Relaxed structures from a DFT study of interstitial Fe in B4C (Cm)

They can include metastable forms and reference structures, such as a clean host or a free molecule. Learned potentials proposed many of the starting structures, and made any amorphous part.

A periodic cell (B252C63Fe, charge +1, net moment 3 μB), relaxed in r2SCAN with forces of up to 0.12 eV/Å left:
316
Lattice="1.4589 0 13.2618 -10.6971 -8.391 -4.4211 10.6971 -8.391 4.4211" pbc="T T T"
B -8.302 -9.181 -3.098
B -8.325 -7.443 -3.071
B -5.33 -9.753 -2.14
B -5.376 -7.012 -2.148
B -4.461 -11.188 -1.625
B -8.893 -8.349 -1.622
B -4.502 -5.592 -1.632
B -6.241 -11.188 -1.499
B -6.297 -5.588 -1.518
C -5.239 -8.387 -1.317
B -2.229 -5.598 -0.857
B -2.192 -11.188 -0.837
B -6.583 -8.37 -0.837
C -3.531 -11.188 -0.333
C -7.93 -8.384 -0.347
C -3.559 -5.594 -0.337
B -0.036 -16.747 -0.005
C -2.644 -13.982 -0.026
B -4.372 -8.389 0.005
C -2.643 -8.395 -0.025
B -0.037 -5.628 -0.005
C -2.65 -2.798 -0.029
B 0.861 -15.322 0.513
B 0.871 -12.619 0.522
B -3.5 -12.548 0.527
B -3.502 -9.828 0.528
B 0.873 -9.757 0.521
B -7.876 -9.745 0.521
B 0.86 -7.054 0.514
B -7.879 -7.022 0.524
B -3.504 -6.955 0.524
B -3.514 -4.233 0.523
B 0.807 -4.197 0.494
B 0.806 -1.396 0.494
B -2.002 -14.874 1.342
B -1.995 -13.081 1.345
B 2.381 -12.088 1.342
B -6.367 -10.285 1.342
B 2.382 -10.289 1.342
B -1.996 -9.296 1.346
B -2.001 -7.503 1.342
B -6.369 -6.494 1.342
B 2.395 -4.804 1.322
B -2.007 -3.7 1.34
B -2.006 -1.894 1.34
B -0.586 -15.844 1.431
B -0.573 -12.095 1.43
B -0.572 -10.28 1.431
B -4.946 -9.3 1.433
B -4.948 -7.483 1.433
B -0.586 -6.532 1.431
B 2.371 -6.542 1.35
B -0.605 -4.717 1.435
Fe 2.132 -2.797 1.374
B -0.605 -0.876 1.435
B 0.929 -15.329 2.277
B -3.431 -12.561 2.275
B 0.943 -12.604 2.272
B 5.323 -12.559 2.271
B -7.804 -9.762 2.27
B -3.433 -9.815 2.276
B 0.944 -9.771 2.27
B 5.322 -9.816 2.272
B -7.808 -7.015 2.271
B -3.431 -6.969 2.272
B 0.929 -7.046 2.278
B 5.322 -6.972 2.272
B -3.438 -4.22 2.273
B 0.886 -4.229 2.302
B 5.366 -4.232 2.282
B 0.886 -1.365 2.302
B -2.559 -13.983 2.791
B 1.82 -11.188 2.789
B -2.559 -8.393 2.791
B 6.195 -8.393 2.789
B 1.804 -5.636 2.799
B -2.563 -2.797 2.786
B 0.021 -11.187 2.899
B -4.354 -8.39 2.904
B 4.4 -8.396 2.903
B -0.002 -5.63 2.912
C 1.068 -13.969 3.105
C -3.304 -11.188 3.101
C 5.449 -11.188 3.098
C -7.677 -8.391 3.096
C 1.068 -8.407 3.104
C -3.304 -5.596 3.097
C 5.458 -5.598 3.104
C 1.065 -2.797 3.123
B -0.274 -13.967 3.583
B -4.645 -11.188 3.578
B 4.106 -11.188 3.574
B -9.019 -8.386 3.575
B -0.274 -8.408 3.583
B 8.469 -8.387 3.564
B -4.647 -5.595 3.574
B 4.114 -5.614 3.585
B -0.291 -2.797 3.569
C -1.614 -13.984 4.082
C -5.986 -11.188 4.079
C 2.767 -11.188 4.08
C -1.614 -8.392 4.082
C 7.138 -8.391 4.084
C -5.985 -5.593 4.079
C 2.767 -5.601 4.074
C -1.618 -2.797 4.082
B 1.945 -13.978 4.42
C 3.678 -13.982 4.394
B -2.431 -11.187 4.419
C -0.697 -11.189 4.392
B 6.314 -11.187 4.42
B -6.809 -8.392 4.419
C -5.077 -8.392 4.393
B 1.944 -8.396 4.42
C 3.677 -8.396 4.394
B -2.44 -5.596 4.421
C -0.709 -5.605 4.399
B 6.325 -5.594 4.426
B 1.951 -2.796 4.44
C 3.69 -2.797 4.396
B -1.559 -12.622 4.942
B 2.819 -12.546 4.944
B -5.936 -9.829 4.945
B -1.557 -9.754 4.941
B 2.817 -9.83 4.945
B 7.185 -9.752 4.943
B -5.934 -6.955 4.939
B -1.566 -7.034 4.946
B 2.819 -6.963 4.944
B 7.191 -7.03 4.946
B -1.563 -4.162 4.945
B 2.82 -4.24 4.943
B -0.049 -15.878 5.762
B 4.327 -13.084 5.762
B -0.045 -12.088 5.758
B -0.045 -10.288 5.758
B -4.425 -9.29 5.763
B 4.326 -9.292 5.763
B -7.378 -7.481 5.848
B -4.427 -7.49 5.76
B 4.328 -7.491 5.762
B -0.05 -6.498 5.763
B -0.051 -4.696 5.761
B 4.329 -3.699 5.763
B -0.051 -0.898 5.761
B 1.372 -14.89 5.851
B 1.376 -13.073 5.852
B -3.001 -12.097 5.852
B 5.744 -12.096 5.854
B -3 -10.279 5.853
B 5.745 -10.279 5.854
B -7.381 -9.301 5.853
B 1.375 -9.302 5.852
B 1.373 -7.485 5.852
B -3.006 -6.505 5.854
B 5.749 -6.502 5.854
B -3.006 -4.687 5.854
B 5.751 -4.684 5.854
B 1.373 -3.708 5.852
B 1.373 -1.885 5.852
B -1.48 -12.61 6.688
B 2.893 -12.562 6.692
B -5.861 -9.813 6.693
B -1.478 -9.765 6.687
B 2.892 -9.814 6.693
B 7.26 -9.764 6.693
B -5.861 -6.966 6.688
B -1.486 -7.018 6.693
B 2.891 -6.969 6.691
B 7.265 -7.015 6.694
B -1.486 -4.173 6.691
B 2.892 -4.222 6.692
B 3.766 -13.985 7.209
B -0.601 -11.188 7.204
B -4.987 -8.389 7.208
B 3.766 -8.391 7.209
B -0.61 -5.596 7.208
B 3.766 -2.797 7.209
B 1.97 -13.983 7.322
B -2.389 -11.187 7.315
B 6.339 -11.187 7.324
B -6.788 -8.382 7.314
B 1.97 -8.391 7.322
B 10.695 -8.355 7.333
B -2.408 -5.595 7.323
B 6.343 -5.593 7.325
B 1.969 -2.796 7.322
C -1.346 -13.982 7.515
C -5.712 -11.188 7.513
C 3.024 -11.188 7.517
C -1.346 -8.394 7.515
C 7.393 -8.389 7.518
C -5.731 -5.593 7.517
C 3.02 -5.594 7.517
C -1.357 -2.797 7.512
B 1.682 -11.188 7.993
B -2.691 -8.375 7.977
B 6.05 -8.39 7.995
B 1.678 -5.599 7.996
C 0.343 -11.188 8.497
C -4.027 -8.382 8.493
C 4.713 -8.392 8.5
C 0.338 -5.595 8.498
B -0.481 -13.984 8.837
C 1.25 -13.986 8.813
B -4.805 -11.188 8.815
C -3.088 -11.188 8.811
B 3.89 -11.187 8.84
C 5.621 -11.189 8.815
C -7.529 -8.355 8.8
B -0.481 -8.391 8.837
C 1.25 -8.392 8.813
B 8.258 -8.388 8.842
C 9.989 -8.382 8.82
B -4.862 -5.589 8.837
C -3.129 -5.593 8.816
B 3.888 -5.592 8.84
C 5.62 -5.594 8.814
B -0.491 -2.796 8.836
C 1.243 -2.798 8.81
B -3.943 -9.741 9.349
B 0.387 -15.42 9.361
B -3.944 -12.636 9.35
B 4.761 -12.624 9.364
B 0.394 -12.548 9.358
B 0.392 -9.828 9.359
B 4.763 -9.752 9.363
B 9.133 -9.823 9.367
B -3.989 -7.026 9.364
B 0.389 -6.956 9.36
B 4.761 -7.031 9.361
B 9.133 -6.95 9.366
B -3.988 -4.155 9.362
B 0.382 -4.234 9.359
B 4.762 -4.157 9.365
B 0.384 -1.36 9.358
B 1.898 -14.885 10.18
B 1.901 -13.084 10.179
B -2.449 -12.089 10.181
B 6.271 -12.089 10.183
B -2.449 -10.287 10.18
B 6.272 -10.288 10.183
B 1.9 -9.292 10.179
B 1.899 -7.491 10.179
B -2.479 -6.495 10.184
B 6.27 -6.495 10.181
B -2.481 -4.693 10.182
B 6.273 -4.696 10.183
B 1.893 -3.698 10.178
B 1.894 -1.896 10.177
B -1.056 -14.891 10.27
B -1.042 -13.077 10.27
B 3.319 -12.096 10.272
B 3.32 -10.279 10.272
B -5.328 -10.233 10.276
B -1.043 -9.299 10.27
B 7.691 -9.298 10.275
B -1.056 -7.484 10.27
B 7.692 -7.48 10.275
B -5.431 -6.488 10.273
B 3.318 -6.503 10.269
B 3.317 -4.683 10.274
B -1.063 -3.706 10.267
B -1.062 -1.887 10.268
B 0.458 -15.402 11.108
B 0.467 -12.561 11.108
B 4.835 -12.609 11.112
B 0.466 -9.814 11.109
B 4.837 -9.766 11.111
B 9.21 -9.811 11.113
B 0.459 -6.973 11.107
B 4.835 -7.019 11.11
B 9.213 -6.967 11.112
B 0.452 -4.222 11.106
B 4.837 -4.172 11.114
B 0.453 -1.371 11.105
B 1.337 -13.982 11.625
B 5.711 -11.188 11.629
B 1.337 -8.395 11.624
B 10.087 -8.39 11.629
B 5.71 -5.597 11.629
B 1.316 -2.797 11.608
B -0.459 -13.982 11.742
B 3.914 -11.187 11.743
B -0.459 -8.393 11.742
B 8.289 -8.388 11.744
B 3.908 -5.601 11.735
B -0.472 -2.796 11.737
C 0.6 -11.188 11.932
C 4.965 -8.391 11.938
C 0.575 -5.6 11.932
B 3.621 -13.971 12.405
B 7.998 -11.188 12.411
B 3.62 -8.405 12.405
B 8.006 -5.609 12.398
B 3.651 -2.797 12.476
C 2.283 -13.973 12.915
C 6.66 -11.188 12.92
C 2.283 -8.403 12.916
C 11.035 -8.39 12.919
C 6.67 -5.603 12.914
C 2.258 -2.797 12.899
C 3.192 -11.189 13.237
C 7.567 -8.393 13.236
C 3.168 -5.63 13.221
B 1.459 -11.187 13.259
B 5.834 -8.395 13.258
B 6.707 -9.83 13.784
B 6.709 -6.959 13.784
B 8.215 -9.292 14.603
B 8.218 -7.491 14.604
B 5.265 -13.069 14.693
B 5.264 -9.306 14.692
B 5.267 -7.497 14.695
B 5.369 -3.752 14.697
C 11.272 -8.385 16.353

A periodic cell (B96C24Fe, net moment 2 μB), relaxed in r2SCAN with forces of up to 0.14 eV/Å left:
121
Lattice="-4.8622 0 8.8409 -8.7521 -5.594 -0.0004 8.7521 -5.594 0.0004" pbc="T T T"
B 0.871 -9.765 0.495
B 0.901 -7.055 0.511
B -3.494 -6.939 0.499
B 5.245 -6.927 0.489
B -3.458 -4.242 0.517
B 0.905 -4.178 0.545
B 5.259 -4.211 0.502
B 0.891 -1.424 0.501
B -1.986 -9.287 1.321
B -1.983 -7.493 1.324
B -6.358 -6.499 1.324
B 2.409 -6.506 1.326
B -6.363 -4.7 1.311
B 2.418 -4.705 1.336
B -1.976 -1.961 1.298
B -0.572 -10.289 1.402
B -4.934 -7.482 1.415
B 3.824 -7.483 1.407
B -0.527 -6.554 1.432
B -4.933 -3.704 1.404
B 3.824 -3.7 1.417
B -0.569 -0.922 1.405
B -0.513 -4.785 1.565
B -1.949 -3.848 1.631
B 0.948 -9.78 2.237
B 5.357 -6.969 2.232
B 5.339 -4.217 2.249
B 0.951 -1.432 2.248
B -3.423 -6.971 2.254
B 0.984 -7.044 2.253
B -3.461 -4.235 2.294
B 1.005 -4.199 2.287
B -2.544 -8.389 2.771
B -6.933 -5.6 2.761
B 1.871 -5.612 2.775
B -2.564 -2.793 2.817
B -4.341 -8.393 2.887
B -8.728 -5.602 2.877
B 0.081 -5.638 2.931
B -4.346 -2.789 2.878
C 1.091 -8.413 3.053
C -3.312 -5.621 3.109
C 5.488 -5.598 3.058
C 1.078 -2.808 3.081
B -0.251 -8.398 3.543
B 4.147 -5.588 3.53
B -4.654 -5.615 3.568
B -0.265 -2.791 3.569
C 2.816 -5.576 4.049
C -1.588 -8.383 4.058
C -5.995 -5.593 4.054
C -1.599 -2.776 4.09
C -5.068 -2.783 4.346
B -2.419 -11.183 4.393
B -6.803 -8.383 4.405
C -5.068 -8.384 4.374
B 1.962 -8.389 4.357
C -9.445 -5.591 4.373
B -2.421 -5.593 4.405
C -0.686 -5.591 4.386
B -1.553 -9.746 4.919
B -1.548 -7.028 4.927
B -5.932 -6.948 4.931
B 2.846 -6.941 4.878
B -5.931 -4.228 4.894
B 2.832 -4.224 4.921
B -1.551 -4.149 4.931
B -1.544 -1.421 4.938
B -4.42 -9.283 5.743
B -4.421 -7.484 5.747
B 1.38 -7.442 5.74
B -0.046 -6.479 5.736
B -8.797 -4.688 5.73
B -0.042 -4.684 5.748
B -4.418 -3.69 5.72
B -4.411 -1.882 5.711
B -2.999 -10.272 5.822
B -7.372 -7.474 5.838
B -8.789 -6.486 5.755
B -2.992 -6.497 5.837
B -2.994 -4.681 5.831
B -7.382 -3.69 5.771
B 1.383 -3.697 5.832
B -2.992 -0.895 5.825
B 2.901 -6.932 6.608
B -5.862 -4.224 6.623
B -1.484 -9.76 6.665
B -5.86 -6.962 6.677
B -1.475 -7.013 6.675
B -1.482 -4.165 6.678
B 2.894 -4.207 6.67
B -1.482 -1.41 6.678
B -4.983 -2.759 7.135
B -4.985 -8.383 7.188
B -9.354 -5.583 7.195
B -0.601 -5.585 7.194
B -6.891 -2.679 7.166
B -6.78 -8.377 7.303
B -11.154 -5.587 7.294
B -2.397 -5.592 7.304
C -1.377 -8.387 7.491
C -5.742 -5.601 7.494
C 3.016 -5.591 7.481
C -1.365 -2.788 7.507
B -2.714 -8.403 7.964
B 1.674 -5.574 7.97
B -2.713 -2.811 7.975
B -7.054 -5.359 8.12
C -4.042 -8.401 8.484
C -8.442 -5.592 8.49
C 0.339 -5.558 8.487
C -4.052 -2.79 8.487
C -7.618 -2.619 8.596
B -9.233 -8.378 8.823
C -7.499 -8.374 8.793
B -0.492 -8.391 8.804
C -11.875 -5.596 8.785
B -4.843 -5.633 8.828
C -3.119 -5.595 8.798
B 3.886 -5.604 8.808
Fe -6.052 -3.718 8.765

A periodic cell (B96C24Fe, charge -1, net moment 1 μB), relaxed in r2SCAN:
121
Lattice="-4.8622 0 8.8409 -8.7521 -5.594 -0.0004 8.7521 -5.594 0.0004" pbc="T T T"
B 0.011 -5.577 -0.001
B 0.884 -9.725 0.502
B -3.483 -6.951 0.545
B 0.887 -7.002 0.518
B 5.249 -6.956 0.515
B -3.479 -4.207 0.518
B 5.272 -4.238 0.524
B 0.882 -4.135 0.517
B 0.935 -1.436 0.536
B -1.96 -9.292 1.336
B -1.962 -7.492 1.344
B 2.393 -6.482 1.337
B -6.339 -4.776 1.304
B 2.4 -4.686 1.341
B -1.978 -3.688 1.342
B -1.984 -1.886 1.336
B -0.546 -10.27 1.426
B 3.806 -7.486 1.423
B -0.551 -6.493 1.432
B -0.554 -4.679 1.434
B -4.941 -3.715 1.421
B -0.561 -0.89 1.428
B 3.856 -3.737 1.452
B -4.909 -7.548 1.595
B -6.306 -6.63 1.654
B 0.987 -9.764 2.248
B -3.365 -6.99 2.291
B 0.967 -7.008 2.265
B 5.325 -6.975 2.258
B -3.421 -4.222 2.263
B 0.957 -4.168 2.272
B 5.368 -4.237 2.267
B 0.914 -1.425 2.302
B -2.5 -8.403 2.786
B -6.927 -5.588 2.837
B 1.836 -5.585 2.786
B -2.553 -2.796 2.781
B -4.286 -8.426 2.939
B -8.719 -5.575 2.894
B 0.038 -5.591 2.901
B -4.348 -2.799 2.896
C 1.122 -8.388 3.075
C -3.302 -5.601 3.094
C 5.477 -5.606 3.071
C 1.07 -2.816 3.123
B -0.223 -8.395 3.535
B -4.664 -5.608 3.541
B 4.135 -5.587 3.558
B -0.271 -2.796 3.577
C -1.552 -8.369 4.062
C -5.976 -5.557 4.122
C 2.796 -5.581 4.072
C -1.612 -2.789 4.07
B -2.404 -11.179 4.376
B -6.788 -8.383 4.416
C -5.05 -8.383 4.398
B 1.964 -8.378 4.413
C -9.431 -5.569 4.365
B -2.432 -5.583 4.419
C -0.691 -5.583 4.388
C -5.061 -2.786 4.396
B -1.524 -9.734 4.897
B -1.539 -7.016 4.933
B -5.918 -6.94 4.945
B 2.834 -6.942 4.94
B 2.837 -4.223 4.941
B -1.552 -4.147 4.942
B -1.542 -1.426 4.921
B -5.913 -4.208 4.962
B -8.78 -6.48 5.734
B -8.778 -4.673 5.736
B -2.985 -10.238 5.764
B -4.412 -9.274 5.751
B -7.358 -7.473 5.841
B -4.41 -7.48 5.761
B 1.385 -7.466 5.839
B -2.987 -6.492 5.846
B -0.04 -6.479 5.759
B -0.043 -4.681 5.761
B -7.363 -3.681 5.845
B -4.406 -3.679 5.778
B 1.391 -3.693 5.849
B -4.409 -1.882 5.756
B -2.99 -0.882 5.793
B -2.993 -4.674 5.852
B -1.469 -9.73 6.626
B -1.462 -1.43 6.64
B -5.848 -6.956 6.69
B -1.476 -7 6.685
B 2.899 -6.954 6.686
B -5.851 -4.197 6.699
B -1.486 -4.158 6.692
B 2.908 -4.21 6.69
B -4.969 -8.378 7.207
B -9.345 -5.556 7.161
B -0.605 -5.58 7.202
B -11.247 -5.479 7.202
B -4.97 -2.778 7.223
B -6.765 -8.382 7.315
B -2.4 -5.575 7.316
B -6.772 -2.778 7.314
C -1.356 -8.381 7.497
C -5.731 -5.583 7.52
C 3.004 -5.581 7.512
C -1.376 -2.81 7.505
B -2.698 -8.386 7.988
B -7.074 -5.575 8.008
B 1.668 -5.594 7.989
B -2.679 -2.509 8.18
C -4.032 -8.349 8.504
C -8.41 -5.558 8.506
C 0.336 -5.593 8.501
C -4.074 -2.795 8.523
C -11.988 -5.411 8.613
Fe -10.422 -6.573 8.729
C -7.487 -8.383 8.806
B -0.487 -8.39 8.827
C -3.117 -5.571 8.809
B 3.892 -5.595 8.829
C -7.493 -2.781 8.808
B -0.465 -2.816 8.829

A periodic cell (B96C24Fe, charge +2, net moment 4 μB), relaxed in HSE06:
121
Lattice="-4.8622 0 8.8409 -8.7521 -5.594 -0.0004 8.7521 -5.594 0.0004" pbc="T T T"
B -4.372 -2.798 0
B 0.864 -9.732 0.516
B 0.867 -7.049 0.514
B 5.249 -6.956 0.528
B -3.455 -6.943 0.507
B -3.501 -4.231 0.527
B 0.828 -4.221 0.472
B 5.3 -4.244 0.506
B 0.833 -1.373 0.473
B -1.978 -9.284 1.342
B -1.978 -7.5 1.341
B -6.36 -6.364 1.331
B 2.393 -4.827 1.326
B -2.001 -3.697 1.348
B -2.001 -1.898 1.346
B -0.57 -10.256 1.429
B 3.815 -7.492 1.436
B -4.841 -7.415 1.43
B 2.373 -6.55 1.358
B -0.57 -6.524 1.43
B -0.594 -4.71 1.423
B -6.379 -4.639 1.355
B 3.913 -3.769 1.431
B -4.938 -3.693 1.438
Fe 2.137 -2.799 1.375
B -0.593 -0.882 1.426
B 0.93 -9.741 2.28
B -3.391 -6.955 2.286
B 0.93 -7.039 2.278
B 5.321 -6.967 2.279
B -7.865 -6.947 2.305
B -3.43 -4.218 2.277
B 0.884 -4.237 2.305
B 5.362 -4.231 2.284
B -2.529 -8.39 2.797
B 1.808 -5.635 2.806
B -6.944 -5.55 2.807
B -2.56 -2.795 2.795
B -4.31 -8.39 2.927
B -8.756 -5.56 2.914
B -0.004 -5.627 2.913
B -4.352 -2.796 2.912
C 1.07 -8.39 3.113
C -3.295 -5.59 3.105
C 5.457 -5.595 3.106
C 1.055 -2.794 3.12
B -0.266 -8.39 3.608
B -4.639 -5.57 3.592
B 4.113 -5.614 3.591
B -0.3 -2.797 3.58
C -1.611 -8.39 4.095
C -5.988 -5.585 4.079
C 2.763 -5.599 4.078
C -1.625 -2.796 4.095
B -6.802 -8.39 4.437
C -5.073 -8.388 4.395
C -9.464 -5.584 4.405
B -2.431 -5.594 4.428
C -0.711 -5.6 4.404
B -6.804 -2.797 4.424
C -5.079 -2.795 4.402
B -2.432 -0.001 4.429
B 2.813 -6.957 4.949
B -5.937 -6.948 4.94
B -5.937 -4.229 4.948
B -1.562 -4.162 4.949
B 2.818 -4.238 4.938
B -1.56 -1.431 4.948
B -1.567 -9.751 4.955
B -1.564 -7.031 4.953
B -4.43 -9.292 5.758
B -4.43 -7.491 5.757
B -8.805 -6.49 5.764
B -0.057 -6.496 5.77
B -8.809 -4.693 5.768
B -0.054 -4.698 5.762
B -4.436 -3.697 5.765
B -4.436 -1.898 5.763
B -3.006 -10.277 5.856
B -7.382 -7.48 5.85
B 1.37 -7.481 5.855
B -3.006 -6.503 5.857
B -3.008 -4.684 5.859
B -7.382 -3.704 5.856
B 1.372 -3.705 5.852
B -3.007 -0.908 5.862
B -1.488 -9.76 6.698
B -5.865 -6.969 6.683
B -1.487 -7.02 6.696
B 2.883 -6.963 6.694
B -5.869 -4.221 6.692
B -1.488 -4.178 6.695
B 2.889 -4.216 6.681
B -1.487 -1.414 6.694
B -4.988 -8.39 7.199
B -9.369 -5.589 7.217
B -0.617 -5.596 7.217
B -5.013 -2.795 7.202
B -6.773 -8.391 7.316
B -11.163 -5.58 7.326
B -2.412 -5.609 7.325
B -6.795 -2.797 7.33
C -1.349 -8.39 7.522
C -5.733 -5.601 7.505
C 3.02 -5.584 7.506
C -1.32 -2.796 7.52
B -2.715 -2.8 7.786
B -2.7 -8.391 7.973
B -7.082 -5.577 7.963
B 1.671 -5.61 7.964
C -4.041 -8.391 8.487
C -8.412 -5.585 8.499
C 0.341 -5.601 8.498
C -4.017 -2.797 8.467
B -4.893 -11.15 8.832
B -9.188 -8.392 8.82
C -7.479 -8.389 8.812
C -11.897 -5.554 8.808
B -4.893 -5.633 8.83
C -3.146 -5.632 8.807
C -7.51 -2.795 8.823

A periodic cell (B96C24Fe, charge +1, net moment 3 μB), relaxed in HSE06:
121
Lattice="-4.8622 0 8.8409 -8.7521 -5.594 -0.0004 8.7521 -5.594 0.0004" pbc="T T T"
B -4.376 -2.798 -0.001
B 0.865 -9.738 0.514
B 0.867 -7.044 0.513
B 5.244 -6.956 0.527
B -3.46 -6.944 0.51
B -3.506 -4.231 0.524
B 0.811 -4.201 0.497
B 5.293 -4.244 0.509
B 0.813 -1.392 0.496
B -1.979 -9.284 1.34
B -1.978 -7.5 1.338
B -6.361 -6.384 1.327
B 2.392 -4.805 1.324
B -2.007 -3.699 1.347
B -2.007 -1.897 1.345
B -0.573 -10.256 1.428
B 3.807 -7.49 1.434
B -4.841 -7.428 1.431
B -0.573 -6.522 1.429
B 2.369 -6.538 1.353
B -6.384 -4.652 1.351
B -0.601 -4.713 1.431
B 3.912 -3.754 1.432
B -4.945 -3.695 1.435
Fe 2.14 -2.797 1.376
B -0.601 -0.877 1.432
B 0.93 -9.744 2.276
B -7.87 -6.959 2.301
B -3.391 -6.955 2.28
B 0.931 -7.035 2.274
B 5.316 -6.968 2.277
B -3.435 -4.218 2.274
B 0.882 -4.226 2.302
B 5.36 -4.231 2.279
B -2.53 -8.39 2.796
B -6.948 -5.557 2.8
B 1.805 -5.628 2.799
B -2.563 -2.796 2.793
B -4.305 -8.39 2.916
B -8.752 -5.563 2.911
B 0 -5.624 2.911
B -4.355 -2.797 2.909
C 1.076 -8.389 3.106
C -3.291 -5.59 3.103
C 5.459 -5.595 3.104
C 1.06 -2.795 3.122
B -0.261 -8.39 3.597
B -4.638 -5.577 3.581
B 4.113 -5.609 3.583
B -0.293 -2.796 3.574
C -1.603 -8.391 4.091
C -5.986 -5.586 4.073
C 2.765 -5.599 4.074
C -1.622 -2.796 4.088
B -6.805 -8.392 4.435
C -5.07 -8.389 4.391
B -11.181 -5.596 4.427
C -9.461 -5.584 4.402
B -2.429 -5.593 4.427
C -0.709 -5.601 4.402
B -6.804 -2.798 4.422
C -5.08 -2.795 4.398
B -5.934 -6.95 4.937
B -1.56 -7.03 4.949
B 2.816 -6.957 4.946
B -5.934 -4.229 4.944
B 2.82 -4.236 4.936
B -1.559 -1.434 4.949
B -1.562 -9.751 4.95
B -1.562 -4.159 4.95
B -4.428 -9.292 5.756
B -7.378 -7.48 5.85
B -4.427 -7.492 5.754
B -8.806 -6.491 5.765
B -0.056 -6.496 5.766
B -8.808 -4.694 5.764
B -0.054 -4.699 5.763
B -4.43 -3.697 5.763
B -4.43 -1.899 5.761
B -3.003 -10.278 5.851
B 1.371 -7.482 5.851
B -3.003 -6.502 5.852
B -3.004 -4.685 5.855
B -7.381 -3.703 5.852
B 1.374 -3.705 5.853
B -3.004 -0.906 5.857
B -1.489 -9.762 6.695
B -5.861 -6.968 6.682
B -1.488 -7.018 6.693
B 2.886 -6.966 6.69
B -5.866 -4.219 6.688
B -1.487 -4.172 6.696
B 2.891 -4.217 6.68
B -1.486 -1.42 6.694
B -4.985 -8.389 7.198
B -9.368 -5.59 7.212
B -0.615 -5.595 7.212
B -5.001 -2.795 7.198
B -6.769 -8.39 7.316
B -11.166 -5.586 7.32
B -2.413 -5.602 7.321
B -6.79 -2.797 7.324
C -1.35 -8.39 7.518
C -5.732 -5.599 7.505
C 3.021 -5.585 7.505
C -1.333 -2.796 7.512
B -2.699 -8.39 7.975
B -7.08 -5.578 7.964
B 1.672 -5.608 7.965
B -2.681 -2.796 8.013
C -4.039 -8.391 8.487
C -8.41 -5.584 8.495
C 0.343 -5.603 8.495
C -4.056 -2.796 8.482
B -4.891 -11.159 8.835
B -9.187 -8.392 8.82
C -7.478 -8.39 8.809
C -11.904 -5.564 8.806
B -4.89 -5.624 8.835
C -3.151 -5.623 8.806
C -7.512 -2.795 8.82

A periodic cell (B96C24Fe, net moment 2 μB), relaxed in HSE06:
121
Lattice="-4.8622 0 8.8409 -8.7521 -5.594 -0.0004 8.7521 -5.594 0.0004" pbc="T T T"
B 0.861 -9.744 0.514
B 0.865 -7.037 0.513
B 5.241 -6.957 0.523
B -3.462 -6.949 0.506
B -3.509 -4.231 0.52
B 0.794 -4.181 0.494
B 5.29 -4.239 0.506
B 0.796 -1.412 0.494
B -1.979 -9.286 1.344
B -1.978 -7.498 1.342
B 2.368 -6.52 1.344
B -6.374 -6.415 1.324
B 2.376 -4.775 1.322
B -6.386 -4.669 1.343
B -2.013 -3.699 1.345
B -2.014 -1.897 1.343
B -0.575 -10.26 1.43
B -4.849 -7.457 1.41
B 3.801 -7.487 1.428
B -0.574 -6.519 1.432
B -0.607 -4.712 1.435
B -4.951 -3.698 1.429
B 3.902 -3.725 1.412
Fe 2.104 -2.797 1.364
B -0.608 -0.879 1.436
B 0.933 -9.75 2.272
B -3.404 -6.957 2.276
B 0.935 -7.031 2.271
B 5.31 -6.969 2.273
B -3.442 -4.218 2.27
B 0.876 -4.219 2.307
B 5.348 -4.229 2.275
B 0.875 -1.374 2.306
B -2.531 -8.39 2.792
B -6.952 -5.565 2.793
B 1.801 -5.622 2.793
B -2.57 -2.796 2.791
B -4.307 -8.39 2.908
B -8.753 -5.568 2.912
B -0.001 -5.621 2.913
B -4.362 -2.797 2.904
C 1.075 -8.39 3.099
C -3.293 -5.589 3.101
C 5.459 -5.597 3.102
C 1.063 -2.796 3.144
B -0.264 -8.39 3.585
B -4.642 -5.585 3.569
B 4.11 -5.6 3.57
B -0.287 -2.796 3.58
C -1.603 -8.39 4.09
C -5.987 -5.588 4.07
C 2.764 -5.596 4.071
C -1.625 -2.796 4.081
B -6.8 -8.392 4.442
C -5.066 -8.388 4.391
C -9.459 -5.582 4.402
B -2.428 -5.59 4.426
C -0.708 -5.602 4.402
B -6.806 -2.797 4.417
C -5.082 -2.795 4.395
B -2.428 -0.005 4.426
B -1.561 -9.752 4.948
B -5.93 -6.951 4.936
B -1.558 -7.029 4.947
B 2.816 -6.956 4.942
B -5.933 -4.229 4.94
B 2.824 -4.235 4.936
B -1.56 -4.156 4.951
B -1.558 -1.438 4.95
B -3 -10.282 5.848
B -4.421 -9.292 5.753
B -4.42 -7.491 5.751
B 1.37 -7.482 5.846
B -8.808 -6.494 5.766
B -2.999 -6.498 5.849
B -0.055 -6.494 5.764
B -8.809 -4.695 5.762
B -0.055 -4.695 5.764
B -7.382 -3.703 5.847
B -4.428 -3.695 5.763
B -4.428 -1.9 5.761
B -7.372 -7.48 5.855
B -3.001 -4.68 5.855
B 1.381 -3.704 5.857
B -3.001 -0.911 5.856
B -1.49 -9.767 6.693
B -5.854 -6.968 6.681
B -1.488 -7.013 6.691
B 2.886 -6.969 6.685
B -5.866 -4.216 6.684
B -1.486 -4.154 6.699
B 2.899 -4.217 6.68
B -1.486 -1.438 6.698
B -4.973 -8.389 7.194
B -9.37 -5.596 7.208
B -0.617 -5.589 7.208
B -4.991 -2.795 7.2
B -6.752 -8.39 7.319
B -11.168 -5.596 7.318
B -2.414 -5.591 7.32
B -6.788 -2.797 7.318
C -1.353 -8.39 7.513
C -5.734 -5.598 7.504
C 3.019 -5.587 7.504
C -1.33 -2.795 7.51
B -2.699 -8.389 7.979
B -7.081 -5.58 7.966
B 1.672 -5.606 7.967
B -2.578 -2.796 8.297
C -4.038 -8.39 8.491
C -8.412 -5.584 8.493
C 0.341 -5.602 8.494
C -4.063 -2.796 8.465
B -9.141 -8.392 8.78
C -7.45 -8.39 8.809
B -0.489 -8.391 8.836
C -11.909 -5.566 8.805
B -4.891 -5.615 8.837
C -3.156 -5.62 8.806
B 3.86 -5.573 8.837
C -7.514 -2.795 8.816
